Relaxed structures from a DFT study of N2O adsorbed on Ru(0001) precovered with 1.3 PhEt per nm²

They can include metastable forms and reference structures, such as a clean host or a free molecule. Learned potentials proposed many of the starting structures, and made any amorphous part.

A slab (C16H20N2ORu100), relaxed in rev-vdW-DF2 with the first 50 atoms held:
139
Lattice="13.5531 0 0 -6.7765 11.7373 0 0 0 25" pbc="T T F"
Ru 0 1.565 6
Ru 2.711 1.565 6
Ru 5.421 1.565 6
Ru 8.132 1.565 6
Ru 10.842 1.565 6
Ru -1.355 3.912 6
Ru 1.355 3.912 6
Ru 4.066 3.912 6
Ru 6.777 3.912 6
Ru 9.487 3.912 6
Ru -2.711 6.26 6
Ru 0 6.26 6
Ru 2.711 6.26 6
Ru 5.421 6.26 6
Ru 8.132 6.26 6
Ru -4.066 8.607 6
Ru -1.355 8.607 6
Ru 1.355 8.607 6
Ru 4.066 8.607 6
Ru 6.776 8.607 6
Ru -5.421 10.955 6
Ru -2.711 10.955 6
Ru 0 10.955 6
Ru 2.711 10.955 6
Ru 5.421 10.955 6
Ru 1.355 0.782 8.138
Ru 4.066 0.782 8.138
Ru 6.777 0.782 8.138
Ru 9.487 0.782 8.138
Ru 12.198 0.782 8.138
Ru 0 3.13 8.138
Ru 2.711 3.13 8.138
Ru 5.421 3.13 8.138
Ru 8.132 3.13 8.138
Ru 10.843 3.13 8.138
Ru -1.355 5.477 8.138
Ru 1.355 5.477 8.138
Ru 4.066 5.477 8.138
Ru 6.777 5.477 8.138
Ru 9.487 5.477 8.138
Ru -2.711 7.825 8.138
Ru 0 7.825 8.138
Ru 2.711 7.825 8.138
Ru 5.421 7.825 8.138
Ru 8.132 7.825 8.138
Ru -4.066 10.172 8.138
Ru -1.355 10.172 8.138
Ru 1.355 10.172 8.138
Ru 4.066 10.172 8.138
Ru 6.777 10.172 8.138
Ru 8.13 1.558 10.236
Ru 1.354 3.911 10.244
Ru 6.778 8.61 10.245
Ru 0 1.566 10.268
Ru 2.702 1.566 10.275
Ru 5.419 1.571 10.279
Ru 10.826 1.56 10.287
Ru -1.339 3.913 10.271
Ru 4.071 3.915 10.281
Ru 6.777 3.917 10.288
Ru 9.503 3.914 10.274
Ru -2.709 6.263 10.278
Ru -0.001 6.257 10.268
Ru 2.717 6.262 10.267
Ru 5.426 6.263 10.292
Ru 8.13 6.266 10.277
Ru -4.072 8.611 10.282
Ru -1.357 8.604 10.278
Ru 1.357 8.596 10.268
Ru 4.057 8.62 10.278
Ru -2.71 10.95 10.283
Ru 0.001 10.939 10.262
Ru -5.42 10.95 10.288
Ru 2.707 10.975 10.303
Ru 5.413 10.956 10.275
Ru 4.076 0.734 12.327
Ru 1.356 0.775 12.342
Ru 12.146 0.787 12.328
Ru 10.864 3.139 12.324
Ru 8.151 3.181 12.336
Ru -1.384 5.5 12.338
Ru 4.083 5.474 12.333
Ru 6.772 5.484 12.34
Ru 9.539 5.466 12.325
Ru -2.664 7.811 12.334
Ru 2.691 7.846 12.326
Ru -0.004 7.859 12.333
Ru 1.358 10.107 12.333
Ru -1.344 10.163 12.34
Ru 6.689 0.712 12.357
Ru -0.017 3.101 12.402
Ru 2.751 3.112 12.369
Ru 5.487 3.118 12.41
Ru 1.359 5.507 12.364
Ru 5.389 7.829 12.366
Ru 8.182 7.793 12.45
Ru -4.026 10.198 12.355
Ru 4.008 10.212 12.35
Ru 6.771 10.204 12.36
Ru 9.495 0.788 12.455
N 7.936 1.578 13.642
C 1.319 2.424 14.432
N 7.6 2.705 14.355
O 6.224 2.906 14.356
C 0.177 4.611 14.446
C 8.115 9.25 14.416
C 2.613 3.072 14.516
C 0.076 3.166 14.542
C 2.659 4.508 14.458
C 1.447 5.297 14.505
C 6.927 7.101 14.453
C 5.647 7.79 14.509
C 5.632 9.225 14.484
C 6.859 9.978 14.493
H 9.449 5.219 14.557
C 8.179 7.812 14.6
H 1.287 1.361 14.724
H -0.714 5.187 14.737
H 6.917 6.036 14.736
H -4.529 9.81 14.699
H 3.603 4.991 14.75
H 4.71 9.737 14.786
H 3.467 2.523 14.921
H 1.483 6.299 14.94
H 4.794 7.263 14.944
H 12.347 1.502 14.997
H 11.527 3.061 14.981
H -3.267 7.636 14.964
H 6.858 10.97 14.954
C -1.087 2.563 15.296
C 9.341 7.254 15.403
C 9.405 5.741 15.542
H 8.537 5.322 16.07
H 10.313 5.442 16.086
H -4.274 7.697 16.417
C -0.92 2.67 16.817
H -0.841 3.722 17.131
H -0.01 2.151 17.154
H 11.771 2.225 17.335

A slab (C16H20N2ORu100), relaxed in rev-vdW-DF2 with the first 50 atoms held:
139
Lattice="13.5531 0 0 -6.7765 11.7373 0 0 0 25" pbc="T T F"
Ru 0 1.565 6
Ru 2.711 1.565 6
Ru 5.421 1.565 6
Ru 8.132 1.565 6
Ru 10.842 1.565 6
Ru -1.355 3.912 6
Ru 1.355 3.912 6
Ru 4.066 3.912 6
Ru 6.777 3.912 6
Ru 9.487 3.912 6
Ru -2.711 6.26 6
Ru 0 6.26 6
Ru 2.711 6.26 6
Ru 5.421 6.26 6
Ru 8.132 6.26 6
Ru -4.066 8.607 6
Ru -1.355 8.607 6
Ru 1.355 8.607 6
Ru 4.066 8.607 6
Ru 6.776 8.607 6
Ru -5.421 10.955 6
Ru -2.711 10.955 6
Ru 0 10.955 6
Ru 2.711 10.955 6
Ru 5.421 10.955 6
Ru 1.355 0.782 8.138
Ru 4.066 0.782 8.138
Ru 6.777 0.782 8.138
Ru 9.487 0.782 8.138
Ru 12.198 0.782 8.138
Ru 0 3.13 8.138
Ru 2.711 3.13 8.138
Ru 5.421 3.13 8.138
Ru 8.132 3.13 8.138
Ru 10.843 3.13 8.138
Ru -1.355 5.477 8.138
Ru 1.355 5.477 8.138
Ru 4.066 5.477 8.138
Ru 6.777 5.477 8.138
Ru 9.487 5.477 8.138
Ru -2.711 7.825 8.138
Ru 0 7.825 8.138
Ru 2.711 7.825 8.138
Ru 5.421 7.825 8.138
Ru 8.132 7.825 8.138
Ru -4.066 10.172 8.138
Ru -1.355 10.172 8.138
Ru 1.355 10.172 8.138
Ru 4.066 10.172 8.138
Ru 6.777 10.172 8.138
Ru 8.131 1.559 10.237
Ru 1.354 3.911 10.244
Ru 6.776 8.612 10.245
Ru -0.001 1.566 10.269
Ru 2.701 1.565 10.276
Ru 5.42 1.571 10.278
Ru 10.826 1.559 10.286
Ru -1.339 3.913 10.273
Ru 4.07 3.915 10.28
Ru 6.778 3.916 10.289
Ru 9.502 3.919 10.275
Ru -2.708 6.263 10.275
Ru 0 6.258 10.268
Ru 2.717 6.262 10.267
Ru 5.425 6.263 10.291
Ru 8.13 6.264 10.274
Ru -4.069 8.613 10.279
Ru -1.354 8.605 10.277
Ru 1.357 8.596 10.268
Ru 4.059 8.621 10.28
Ru 0.002 10.94 10.262
Ru -5.422 10.951 10.288
Ru -2.71 10.95 10.283
Ru 2.708 10.975 10.304
Ru 5.414 10.957 10.277
Ru 4.077 0.734 12.327
Ru 1.355 0.771 12.345
Ru 12.147 0.787 12.33
Ru 10.858 3.145 12.327
Ru 8.153 3.189 12.343
Ru -1.391 5.499 12.341
Ru 4.078 5.472 12.332
Ru 6.776 5.484 12.345
Ru 9.537 5.464 12.32
Ru -2.663 7.811 12.329
Ru 2.69 7.847 12.326
Ru -0.005 7.858 12.333
Ru 1.358 10.107 12.333
Ru -1.343 10.163 12.34
Ru 6.689 0.712 12.357
Ru -0.019 3.102 12.402
Ru 2.75 3.11 12.369
Ru 5.485 3.118 12.408
Ru 1.359 5.506 12.364
Ru 5.386 7.824 12.369
Ru 8.183 7.806 12.421
Ru -4.023 10.196 12.351
Ru 4.008 10.213 12.351
Ru 6.774 10.2 12.367
Ru 9.493 0.789 12.455
N 7.934 1.579 13.643
C 1.33 2.412 14.427
N 7.59 2.698 14.361
O 6.215 2.896 14.355
C 6.85 7.048 14.42
C 0.079 3.143 14.543
C 2.617 3.072 14.515
C 2.65 4.508 14.458
C 0.167 4.587 14.45
C 1.43 5.286 14.505
C 5.599 7.78 14.513
C 5.637 9.216 14.488
C 8.121 9.158 14.454
C 6.89 9.929 14.505
C 8.13 7.718 14.563
H 1.307 1.347 14.715
H -0.73 5.154 14.743
H 6.823 5.98 14.705
H -4.506 9.68 14.745
H 3.589 5 14.752
H 4.732 9.759 14.79
H 3.476 2.531 14.92
H 9.324 5.968 14.916
H 1.457 6.287 14.942
H 4.729 7.283 14.947
H 12.359 1.466 14.973
H 11.536 3.025 15.001
H -3.336 7.495 15.011
H 6.917 10.917 14.972
C -1.075 2.521 15.295
C 9.257 7.014 15.281
C -0.892 2.594 16.816
C 9.068 7.021 16.804
H 0.023 2.07 17.131
H 8.136 6.51 17.087
H -0.814 3.639 17.153
H -4.527 8.051 17.191
H 11.806 2.133 17.332
H -3.651 6.504 17.3

A slab (C16H20N2ORu100), relaxed in rev-vdW-DF2 with the first 50 atoms held:
139
Lattice="13.5531 0 0 -6.7765 11.7373 0 0 0 25" pbc="T T F"
Ru 0 1.565 6
Ru 2.711 1.565 6
Ru 5.421 1.565 6
Ru 8.132 1.565 6
Ru 10.842 1.565 6
Ru -1.355 3.912 6
Ru 1.355 3.912 6
Ru 4.066 3.912 6
Ru 6.777 3.912 6
Ru 9.487 3.912 6
Ru -2.711 6.26 6
Ru 0 6.26 6
Ru 2.711 6.26 6
Ru 5.421 6.26 6
Ru 8.132 6.26 6
Ru -4.066 8.607 6
Ru -1.355 8.607 6
Ru 1.355 8.607 6
Ru 4.066 8.607 6
Ru 6.776 8.607 6
Ru -5.421 10.955 6
Ru -2.711 10.955 6
Ru 0 10.955 6
Ru 2.711 10.955 6
Ru 5.421 10.955 6
Ru 1.355 0.782 8.138
Ru 4.066 0.782 8.138
Ru 6.777 0.782 8.138
Ru 9.487 0.782 8.138
Ru 12.198 0.782 8.138
Ru 0 3.13 8.138
Ru 2.711 3.13 8.138
Ru 5.421 3.13 8.138
Ru 8.132 3.13 8.138
Ru 10.843 3.13 8.138
Ru -1.355 5.477 8.138
Ru 1.355 5.477 8.138
Ru 4.066 5.477 8.138
Ru 6.777 5.477 8.138
Ru 9.487 5.477 8.138
Ru -2.711 7.825 8.138
Ru 0 7.825 8.138
Ru 2.711 7.825 8.138
Ru 5.421 7.825 8.138
Ru 8.132 7.825 8.138
Ru -4.066 10.172 8.138
Ru -1.355 10.172 8.138
Ru 1.355 10.172 8.138
Ru 4.066 10.172 8.138
Ru 6.777 10.172 8.138
Ru 8.135 1.556 10.236
Ru 2.71 6.258 10.244
Ru -4.066 8.612 10.247
Ru -0.004 1.562 10.283
Ru 2.705 1.569 10.276
Ru 5.425 1.576 10.289
Ru 10.826 1.555 10.292
Ru -1.344 3.913 10.269
Ru 1.365 3.913 10.283
Ru 4.061 3.91 10.28
Ru 6.771 3.917 10.269
Ru 9.502 3.918 10.274
Ru -2.709 6.254 10.278
Ru 0.007 6.256 10.267
Ru 5.422 6.265 10.264
Ru 8.14 6.259 10.271
Ru -1.361 8.605 10.287
Ru 1.359 8.591 10.28
Ru 4.07 8.608 10.276
Ru 6.781 8.615 10.287
Ru -2.712 10.945 10.278
Ru 0.001 10.939 10.27
Ru -5.42 10.951 10.281
Ru 2.711 10.972 10.28
Ru 5.416 10.957 10.286
Ru 1.329 0.812 12.332
Ru 4.058 0.809 12.331
Ru 12.183 0.775 12.344
Ru -0.022 3.107 12.337
Ru 2.714 3.082 12.346
Ru 8.143 3.187 12.333
Ru 10.882 3.156 12.329
Ru -1.363 5.438 12.326
Ru 9.505 5.447 12.339
Ru 6.785 5.49 12.311
Ru -0.004 7.842 12.343
Ru 5.424 7.841 12.334
Ru 1.351 10.149 12.317
Ru -1.298 10.184 12.346
Ru 4.062 10.222 12.332
Ru 6.693 0.713 12.356
Ru 5.476 3.112 12.412
Ru 1.322 5.444 12.425
Ru 4.099 5.462 12.359
Ru -2.69 7.802 12.369
Ru 8.107 7.809 12.366
Ru 2.726 7.853 12.37
Ru -4.059 10.226 12.426
Ru 6.726 10.2 12.357
Ru 9.496 0.787 12.46
N 7.938 1.586 13.64
N 7.595 2.71 14.352
O 6.213 2.893 14.351
C 1.445 6.984 14.412
C -5.344 9.37 14.402
C 2.617 4.822 14.451
C 3.904 5.49 14.501
C 3.923 6.931 14.473
C -4.038 7.259 14.482
C 2.703 7.694 14.511
C 8.237 7.924 14.504
C -2.816 8.014 14.517
C -2.889 9.462 14.47
H 4.207 0.867 14.569
H 0.138 2.943 14.642
C 1.365 5.54 14.574
C -4.143 10.172 14.575
H 2.616 3.756 14.725
H 0.547 7.555 14.703
H 7.261 9.862 14.682
H 9.549 6.202 14.782
H 4.85 7.442 14.772
H -1.975 10.005 14.753
H 1.694 0.335 14.908
H 4.757 4.942 14.912
H -0.745 5.345 14.916
H 7.384 7.405 14.948
H 2.714 8.701 14.933
H -1.928 7.554 14.957
C 0.2 5.007 15.394
C -4.28 11.46 15.373
C 3.754 0.56 15.54
C 0.145 3.502 15.604
H 4.544 0.032 16.095
H 3.534 1.495 16.075
H -0.776 3.217 16.132
H 1.006 3.132 16.182
H 0.237 5.502 16.384
H -4.657 11.185 16.378

A slab (C16H20N2ORu100), relaxed in rev-vdW-DF2 with the first 50 atoms held:
139
Lattice="13.5531 0 0 -6.7765 11.7373 0 0 0 25" pbc="T T F"
Ru 0 1.565 6
Ru 2.711 1.565 6
Ru 5.421 1.565 6
Ru 8.132 1.565 6
Ru 10.842 1.565 6
Ru -1.355 3.912 6
Ru 1.355 3.912 6
Ru 4.066 3.912 6
Ru 6.777 3.912 6
Ru 9.487 3.912 6
Ru -2.711 6.26 6
Ru 0 6.26 6
Ru 2.711 6.26 6
Ru 5.421 6.26 6
Ru 8.132 6.26 6
Ru -4.066 8.607 6
Ru -1.355 8.607 6
Ru 1.355 8.607 6
Ru 4.066 8.607 6
Ru 6.776 8.607 6
Ru -5.421 10.955 6
Ru -2.711 10.955 6
Ru 0 10.955 6
Ru 2.711 10.955 6
Ru 5.421 10.955 6
Ru 1.355 0.782 8.138
Ru 4.066 0.782 8.138
Ru 6.777 0.782 8.138
Ru 9.487 0.782 8.138
Ru 12.198 0.782 8.138
Ru 0 3.13 8.138
Ru 2.711 3.13 8.138
Ru 5.421 3.13 8.138
Ru 8.132 3.13 8.138
Ru 10.843 3.13 8.138
Ru -1.355 5.477 8.138
Ru 1.355 5.477 8.138
Ru 4.066 5.477 8.138
Ru 6.777 5.477 8.138
Ru 9.487 5.477 8.138
Ru -2.711 7.825 8.138
Ru 0 7.825 8.138
Ru 2.711 7.825 8.138
Ru 5.421 7.825 8.138
Ru 8.132 7.825 8.138
Ru -4.066 10.172 8.138
Ru -1.355 10.172 8.138
Ru 1.355 10.172 8.138
Ru 4.066 10.172 8.138
Ru 6.777 10.172 8.138
Ru 8.132 1.554 10.233
Ru -2.708 6.265 10.241
Ru -0.002 1.566 10.279
Ru 2.707 1.567 10.275
Ru 5.421 1.568 10.286
Ru 10.83 1.556 10.306
Ru -1.354 3.906 10.272
Ru 1.356 3.91 10.268
Ru 4.069 3.911 10.288
Ru 6.769 3.92 10.269
Ru 9.504 3.915 10.268
Ru 0.003 6.26 10.273
Ru 2.72 6.256 10.269
Ru 5.416 6.264 10.264
Ru 8.136 6.266 10.271
Ru -4.063 8.606 10.283
Ru -1.362 8.594 10.279
Ru 1.359 8.595 10.29
Ru 4.059 8.612 10.265
Ru 6.781 8.613 10.284
Ru -0.002 10.941 10.271
Ru -5.426 10.964 10.277
Ru -2.714 10.953 10.261
Ru 2.714 10.967 10.296
Ru 5.416 10.951 10.278
Ru 1.336 0.79 12.342
Ru 4.058 0.768 12.333
Ru 12.193 0.784 12.348
Ru 0.035 3.104 12.329
Ru 2.709 3.087 12.332
Ru 10.888 3.111 12.344
Ru 8.129 3.169 12.316
Ru 1.367 5.449 12.313
Ru 6.77 5.495 12.311
Ru 0.002 7.854 12.34
Ru 8.128 7.861 12.333
Ru 1.332 10.136 12.325
Ru -4.074 10.216 12.336
Ru -1.337 10.198 12.329
Ru 4.059 10.216 12.333
Ru 6.801 10.201 12.327
Ru 6.691 0.71 12.363
Ru 9.491 0.779 12.441
Ru 5.461 3.089 12.413
Ru 4.069 5.426 12.43
Ru -1.327 5.456 12.362
Ru 9.475 5.474 12.351
Ru 2.675 7.83 12.441
Ru -2.721 7.867 12.427
Ru 5.467 7.864 12.419
N 7.951 1.581 13.641
N 7.613 2.717 14.338
O 6.235 2.89 14.359
C -1.444 6.944 14.425
C 10.737 4.874 14.455
C -1.515 5.501 14.501
C 9.537 5.663 14.496
C 4.889 5.803 14.497
C 2.683 6.959 14.526
C -3.896 7.111 14.462
C 5.559 7.104 14.506
C 3.329 8.237 14.532
C 4.787 8.31 14.518
C 3.458 5.711 14.56
C -2.622 7.782 14.583
H -4.159 10.209 14.615
H 10.661 3.816 14.746
H -0.492 7.412 14.724
H 8.767 7.688 14.751
H -0.682 4.948 14.943
H 5.46 4.938 14.858
H 8.629 5.207 14.901
H 1.67 6.906 14.938
H 6.571 7.137 14.917
H 2.786 9.095 14.937
H 5.25 9.22 14.908
H -1.645 9.664 14.925
H 3.37 3.606 15.014
H 1.792 4.405 14.974
C 2.843 4.535 15.296
C -2.451 9.059 15.391
C -3.69 9.917 15.583
H -3.435 10.858 16.091
H -4.468 9.406 16.172
H -2.067 8.768 16.389
C 2.905 4.723 16.818
H 2.381 5.641 17.128
H 3.948 4.796 17.159
H 2.436 3.872 17.332

A slab (C16H20N2ORu100), relaxed in rev-vdW-DF2 with the first 50 atoms held:
139
Lattice="13.5531 0 0 -6.7765 11.7373 0 0 0 25" pbc="T T F"
Ru 0 1.565 6
Ru 2.711 1.565 6
Ru 5.421 1.565 6
Ru 8.132 1.565 6
Ru 10.842 1.565 6
Ru -1.355 3.912 6
Ru 1.355 3.912 6
Ru 4.066 3.912 6
Ru 6.777 3.912 6
Ru 9.487 3.912 6
Ru -2.711 6.26 6
Ru 0 6.26 6
Ru 2.711 6.26 6
Ru 5.421 6.26 6
Ru 8.132 6.26 6
Ru -4.066 8.607 6
Ru -1.355 8.607 6
Ru 1.355 8.607 6
Ru 4.066 8.607 6
Ru 6.776 8.607 6
Ru -5.421 10.955 6
Ru -2.711 10.955 6
Ru 0 10.955 6
Ru 2.711 10.955 6
Ru 5.421 10.955 6
Ru 1.355 0.782 8.138
Ru 4.066 0.782 8.138
Ru 6.777 0.782 8.138
Ru 9.487 0.782 8.138
Ru 12.198 0.782 8.138
Ru 0 3.13 8.138
Ru 2.711 3.13 8.138
Ru 5.421 3.13 8.138
Ru 8.132 3.13 8.138
Ru 10.843 3.13 8.138
Ru -1.355 5.477 8.138
Ru 1.355 5.477 8.138
Ru 4.066 5.477 8.138
Ru 6.777 5.477 8.138
Ru 9.487 5.477 8.138
Ru -2.711 7.825 8.138
Ru 0 7.825 8.138
Ru 2.711 7.825 8.138
Ru 5.421 7.825 8.138
Ru 8.132 7.825 8.138
Ru -4.066 10.172 8.138
Ru -1.355 10.172 8.138
Ru 1.355 10.172 8.138
Ru 4.066 10.172 8.138
Ru 6.777 10.172 8.138
Ru 6.775 8.606 10.243
Ru -0.001 10.956 10.246
Ru -0.001 1.567 10.266
Ru 2.71 1.568 10.286
Ru 5.421 1.562 10.28
Ru 8.134 1.562 10.279
Ru 10.844 1.566 10.286
Ru -1.353 3.911 10.273
Ru 1.352 3.912 10.273
Ru 4.066 3.916 10.282
Ru 6.777 3.913 10.277
Ru 9.489 3.914 10.28
Ru -2.712 6.26 10.266
Ru 0.001 6.254 10.283
Ru 2.712 6.259 10.267
Ru 5.427 6.263 10.276
Ru 8.128 6.26 10.274
Ru -4.064 8.609 10.262
Ru -1.35 8.601 10.277
Ru 1.352 8.601 10.277
Ru 4.067 8.608 10.266
Ru -5.418 10.952 10.272
Ru -2.708 10.958 10.289
Ru 2.707 10.958 10.289
Ru 5.42 10.95 10.279
Ru 1.363 0.816 12.33
Ru 12.188 0.814 12.331
Ru 0.001 3.126 12.341
Ru 2.714 3.131 12.34
Ru 10.843 3.134 12.343
Ru 5.405 3.169 12.333
Ru 8.148 3.176 12.331
Ru -1.362 5.481 12.341
Ru 1.357 5.476 12.339
Ru 4.035 5.455 12.331
Ru 9.522 5.456 12.332
Ru -2.703 7.785 12.322
Ru 0.003 7.766 12.348
Ru 2.698 7.787 12.322
Ru -4.065 10.183 12.334
Ru 4.062 10.184 12.342
Ru 4.016 0.806 12.355
Ru 6.785 0.832 12.411
Ru 9.535 0.808 12.353
Ru 6.779 5.434 12.351
Ru 5.382 7.802 12.406
Ru 8.162 7.807 12.368
Ru -1.383 10.149 12.367
Ru 1.377 10.153 12.37
Ru 6.781 10.207 12.372
C 6.71 7.168 14.435
C 5.454 9.288 14.433
C -1.292 11.724 14.419
C 7.944 0.085 14.454
C 5.431 7.841 14.545
C 7.966 7.886 14.509
C 7.933 9.328 14.479
C 0.018 9.619 14.48
C 6.686 10.044 14.519
C -1.26 10.28 14.509
C 1.243 10.373 14.512
C 6.686 0.79 14.553
H 4.535 0.477 14.693
H 8.848 0.643 14.746
H 6.73 6.102 14.718
H 4.533 9.821 14.724
H 0.056 8.562 14.775
H -4.715 9.874 14.781
H 5.74 2.687 14.909
H 8.832 7.382 14.943
H -2.115 9.756 14.943
H 6.663 11.052 14.938
H 7.505 2.713 15.04
H 4.246 6.101 14.979
H 3.335 7.611 14.961
H 2.128 9.917 14.963
C 6.61 2.109 15.285
C 4.299 7.165 15.284
O 1.932 0.976 15.893
N 2.403 2.07 15.927
N 2.862 3.109 15.92
C 6.492 1.925 16.803
C 4.447 7.267 16.807
H 5.589 1.352 17.064
H 5.381 6.792 17.143
H 4.467 8.318 17.135
H 7.363 1.384 17.204
H 6.433 2.9 17.31
H 3.609 6.765 17.312

A slab (C16H20N2ORu100), relaxed in rev-vdW-DF2 with the first 50 atoms held:
139
Lattice="13.5531 0 0 -6.7765 11.7373 0 0 0 27.5" pbc="T T F"
Ru 0 1.565 6
Ru 2.711 1.565 6
Ru 5.421 1.565 6
Ru 8.132 1.565 6
Ru 10.842 1.565 6
Ru -1.355 3.912 6
Ru 1.355 3.912 6
Ru 4.066 3.912 6
Ru 6.777 3.912 6
Ru 9.487 3.912 6
Ru -2.711 6.26 6
Ru 0 6.26 6
Ru 2.711 6.26 6
Ru 5.421 6.26 6
Ru 8.132 6.26 6
Ru -4.066 8.607 6
Ru -1.355 8.607 6
Ru 1.355 8.607 6
Ru 4.066 8.607 6
Ru 6.776 8.607 6
Ru -5.421 10.955 6
Ru -2.711 10.955 6
Ru 0 10.955 6
Ru 2.711 10.955 6
Ru 5.421 10.955 6
Ru 1.355 0.782 8.138
Ru 4.066 0.782 8.138
Ru 6.777 0.782 8.138
Ru 9.487 0.782 8.138
Ru 12.198 0.782 8.138
Ru 0 3.13 8.138
Ru 2.711 3.13 8.138
Ru 5.421 3.13 8.138
Ru 8.132 3.13 8.138
Ru 10.843 3.13 8.138
Ru -1.355 5.477 8.138
Ru 1.355 5.477 8.138
Ru 4.066 5.477 8.138
Ru 6.777 5.477 8.138
Ru 9.487 5.477 8.138
Ru -2.711 7.825 8.138
Ru 0 7.825 8.138
Ru 2.711 7.825 8.138
Ru 5.421 7.825 8.138
Ru 8.132 7.825 8.138
Ru -4.066 10.172 8.138
Ru -1.355 10.172 8.138
Ru 1.355 10.172 8.138
Ru 4.066 10.172 8.138
Ru 6.777 10.172 8.138
Ru 4.065 3.911 10.245
Ru 5.418 10.958 10.242
Ru -0.005 1.56 10.268
Ru 2.715 1.567 10.288
Ru 5.415 1.566 10.281
Ru 8.129 1.567 10.277
Ru 10.842 1.56 10.277
Ru -1.36 3.911 10.268
Ru 1.347 3.915 10.278
Ru 6.77 3.913 10.28
Ru 9.482 3.914 10.281
Ru -2.712 6.261 10.271
Ru -0.007 6.263 10.282
Ru 2.703 6.259 10.276
Ru 5.424 6.251 10.288
Ru 8.135 6.258 10.286
Ru -4.066 8.606 10.263
Ru -1.358 8.607 10.273
Ru 1.355 8.61 10.267
Ru 4.064 8.603 10.258
Ru 6.773 8.606 10.272
Ru 0.001 10.948 10.278
Ru -5.424 10.959 10.276
Ru -2.708 10.954 10.285
Ru 2.715 10.958 10.274
Ru 4.063 0.729 12.349
Ru 6.812 0.747 12.333
Ru 1.372 0.773 12.345
Ru 9.453 0.803 12.341
Ru 8.17 3.123 12.333
Ru -0.025 3.159 12.326
Ru 10.838 3.168 12.335
Ru -1.353 5.482 12.335
Ru 1.304 5.507 12.345
Ru 9.486 5.48 12.34
Ru -2.714 7.824 12.341
Ru 0.007 7.828 12.34
Ru 2.669 7.838 12.322
Ru 5.43 7.819 12.328
Ru 8.156 7.799 12.328
Ru -4.023 10.16 12.328
Ru -1.35 10.164 12.341
Ru 1.334 10.152 12.331
Ru 12.186 0.83 12.43
Ru 2.683 3.119 12.365
Ru 5.463 3.088 12.438
Ru 4.059 5.512 12.363
Ru 6.821 5.507 12.361
Ru 4.045 10.153 12.37
Ru 6.811 10.151 12.362
C 5.39 4.672 14.4
C 6.751 11.699 14.398
C 11.074 0.084 14.472
C 4.284 2.481 14.472
C 2.978 3.122 14.505
C 2.914 4.559 14.475
C 4.113 5.353 14.501
C 5.424 9.607 14.481
C 6.709 10.254 14.505
C 4.205 10.372 14.512
C 12.336 0.778 14.578
C 5.509 3.236 14.589
H 0.934 0.435 14.678
H 6.767 0.658 14.682
H 10.698 3.123 14.654
H 6.284 5.264 14.674
H 10.166 0.635 14.756
H 4.313 1.421 14.763
H -0.316 2.712 14.835
H 1.969 5.038 14.766
H 5.38 8.551 14.781
H 7.634 3.083 14.867
H 4.072 6.353 14.941
H 7.569 9.725 14.923
H 3.309 9.924 14.95
H 2.149 2.573 14.958
C -1.061 2.071 15.361
C 6.708 2.74 15.38
C 6.781 1.241 15.628
C 11.224 2.874 15.603
H 7.72 0.981 16.141
H -2.096 3.833 16.086
H 5.944 0.878 16.243
H 10.505 2.331 16.237
H -0.606 1.819 16.34
H 6.699 3.264 16.356
N 1.295 9.374 18.246
N 0.226 9.757 18.22
O -0.891 10.166 18.193
